Relaxed structures: F-43m GaSb(110) on R-3m CuGaO2(01-12)

2 cells of GaSb(110) on 3 of CuGaO2(01-12), with [001] along [01-1-1]; the film is strained by +2.8% and −2.2% in the plane and +0.4% along its normal. The learned potential PET-MAD placed the film on the substrate, for up to three pairs of terminations. DFT then relaxed up to 6 Å on each side of the interface, with the rest of the substrate held and the rest of the film rigid, and the same atoms of each slab alone.

The interface (27 Cu, 49 Ga, 54 O and 22 Sb atoms), relaxed in r2SCAN+rVV10:
152
Lattice="0 5.9763 0 -8.8799 0 0 0 0 57.6" pbc="T T F"
O -5.921 1.851 6.588
O -2.961 1.851 6.588
O -0.001 1.851 6.588
Cu -8.879 0.082 7.158
Cu -5.919 0.082 7.158
Cu -2.959 0.082 7.158
Ga -7.401 2.864 7.175
Ga -4.441 2.864 7.175
Ga -1.481 2.864 7.175
O -5.919 4.229 7.542
O -2.959 4.229 7.542
O 0.001 4.229 7.542
O -7.399 2.615 9.092
O -4.439 2.615 9.092
O -1.479 2.615 9.092
Ga -5.92 3.848 9.527
Ga -2.96 3.848 9.527
Ga 0 3.848 9.527
Cu -7.397 0.838 9.593
Cu -4.437 0.838 9.593
Cu -1.477 0.838 9.593
O -7.399 5.037 10.066
O -4.439 5.037 10.066
O -1.479 5.037 10.066
O -5.92 3.352 11.465
O -2.96 3.352 11.465
O 0 3.352 11.465
Cu -5.92 1.578 11.994
Cu -2.96 1.578 11.994
Cu 0 1.578 11.994
Ga -7.4 4.566 11.994
Ga -4.44 4.566 11.994
Ga -1.48 4.566 11.994
O -5.92 5.78 12.524
O -2.96 5.78 12.524
O 0 5.78 12.524
O -7.4 4.085 13.921
O -4.44 4.085 13.921
O -1.48 4.085 13.921
Cu -7.4 2.311 14.451
Cu -4.44 2.311 14.451
Cu -1.48 2.311 14.451
Ga -5.92 5.299 14.451
Ga -2.96 5.299 14.451
Ga 0 5.299 14.451
O -7.4 0.537 14.98
O -4.44 0.537 14.98
O -1.48 0.537 14.98
O -5.92 4.818 16.378
O -2.96 4.818 16.378
O 0 4.818 16.378
Ga -7.4 0.056 16.907
Ga -4.44 0.056 16.907
Ga -1.48 0.056 16.907
Cu -5.92 3.044 16.907
Cu -2.96 3.044 16.907
Cu 0 3.044 16.907
O -5.92 1.27 17.436
O -2.96 1.27 17.436
O 0 1.27 17.436
O -7.4 5.551 18.834
O -4.44 5.551 18.834
O -1.48 5.551 18.834
Ga -5.92 0.789 19.364
Ga -2.96 0.789 19.364
Ga 0 0.789 19.364
Cu -7.4 3.777 19.364
Cu -4.44 3.777 19.364
Cu -1.48 3.777 19.364
O -7.4 2.003 19.893
O -4.44 2.003 19.893
O -1.48 2.003 19.893
O -5.92 0.308 21.291
O -2.96 0.308 21.291
O 0 0.308 21.291
Ga -7.4 1.522 21.82
Ga -4.44 1.522 21.82
Ga -1.48 1.522 21.82
Cu -5.92 4.51 21.82
Cu -2.96 4.51 21.82
Cu 0 4.51 21.82
O -5.906 2.738 22.336
O -0.015 2.738 22.336
O -2.96 2.742 22.363
O -7.4 1.056 23.706
O -4.427 1.044 23.751
O -1.494 1.044 23.751
Cu -7.401 5.267 24.199
Ga -5.903 2.26 24.254
Ga -2.961 2.294 24.309
Ga -0.018 2.26 24.254
Cu -4.434 5.249 24.311
Cu -1.487 5.249 24.311
O -7.401 3.498 24.685
O -4.439 3.477 24.859
O -1.483 3.477 24.86
O -8.807 1.744 26.129
O -5.995 1.743 26.128
O -2.962 1.784 26.225
Cu -2.962 5.895 26.516
Ga -7.401 3.104 26.57
Cu -8.778 5.888 26.605
Cu -6.025 5.888 26.605
Ga -4.493 2.948 26.85
Ga -1.43 2.948 26.85
O -8.836 4.129 27.244
O -5.966 4.128 27.244
O -2.962 4.191 27.427
Sb -4.966 1.159 29.032
Sb -0.961 1.16 29.032
Ga -2.964 5.326 29.076
Ga -7.404 5.926 29.09
Sb -7.406 4.064 31.069
Ga -5.192 2.536 31.265
Ga -0.739 2.536 31.266
Sb -2.966 3.974 31.311
Ga -7.406 5.486 33.34
Sb -5.222 1.033 33.417
Sb -0.71 1.033 33.417
Ga -2.966 5.592 33.402
Ga -5.186 2.561 35.559
Ga -0.746 2.561 35.559
Sb -7.406 4.035 35.559
Sb -2.966 4.035 35.559
Sb -5.186 1.047 37.729
Sb -0.746 1.047 37.729
Ga -7.406 5.549 37.729
Ga -2.966 5.549 37.729
Ga -5.186 2.561 39.899
Ga -0.746 2.561 39.899
Sb -7.406 4.035 39.899
Sb -2.966 4.035 39.899
Sb -5.186 1.047 42.069
Sb -0.746 1.047 42.069
Ga -7.406 5.549 42.069
Ga -2.966 5.549 42.069
Ga -5.186 2.561 44.239
Ga -0.746 2.561 44.239
Sb -7.406 4.035 44.239
Sb -2.966 4.035 44.239
Sb -5.184 1.072 46.429
Sb -0.744 1.072 46.429
Ga -7.404 5.565 46.393
Ga -2.964 5.565 46.393
Sb -7.404 4.024 48.546
Sb -2.964 4.024 48.546
Ga -5.183 2.536 48.67
Ga -0.743 2.536 48.67
Ga -7.416 0.029 50.261
Ga -2.976 0.029 50.261
Sb -5.194 1.272 51.019
Sb -0.754 1.272 51.019

The strained slab of F-43m GaSb(110) alone (22 Ga and 22 Sb atoms), relaxed in r2SCAN+rVV10:
44
Lattice="0 5.9763 0 -8.8799 0 0 0 0 35.84" pbc="T T F"
Sb -5.197 1.269 6.8
Sb -0.757 1.269 6.8
Ga -7.42 0.025 7.558
Ga -2.98 0.025 7.558
Ga -5.186 2.532 9.149
Ga -0.746 2.532 9.149
Sb -7.407 4.021 9.273
Sb -2.967 4.021 9.274
Sb -5.188 1.069 11.391
Sb -0.748 1.069 11.391
Ga -7.408 5.561 11.427
Ga -2.968 5.561 11.427
Ga -5.189 2.558 13.58
Ga -0.75 2.558 13.58
Sb -7.409 4.032 13.58
Sb -2.969 4.032 13.58
Sb -5.189 1.044 15.75
Sb -0.749 1.044 15.75
Ga -7.409 5.546 15.75
Ga -2.969 5.546 15.75
Ga -5.189 2.558 17.92
Ga -0.75 2.558 17.92
Sb -7.409 4.032 17.92
Sb -2.969 4.032 17.92
Sb -5.189 1.044 20.09
Sb -0.749 1.044 20.09
Ga -7.409 5.546 20.09
Ga -2.969 5.546 20.09
Ga -5.189 2.558 22.26
Ga -0.75 2.558 22.26
Sb -7.409 4.032 22.26
Sb -2.969 4.032 22.26
Sb -5.187 1.069 24.45
Sb -0.747 1.069 24.45
Ga -7.408 5.561 24.414
Ga -2.968 5.561 24.414
Sb -7.407 4.02 26.567
Sb -2.967 4.02 26.567
Ga -5.186 2.533 26.691
Ga -0.746 2.533 26.691
Ga -7.419 0.025 28.282
Ga -2.979 0.025 28.282
Sb -5.197 1.269 29.04
Sb -0.757 1.269 29.04
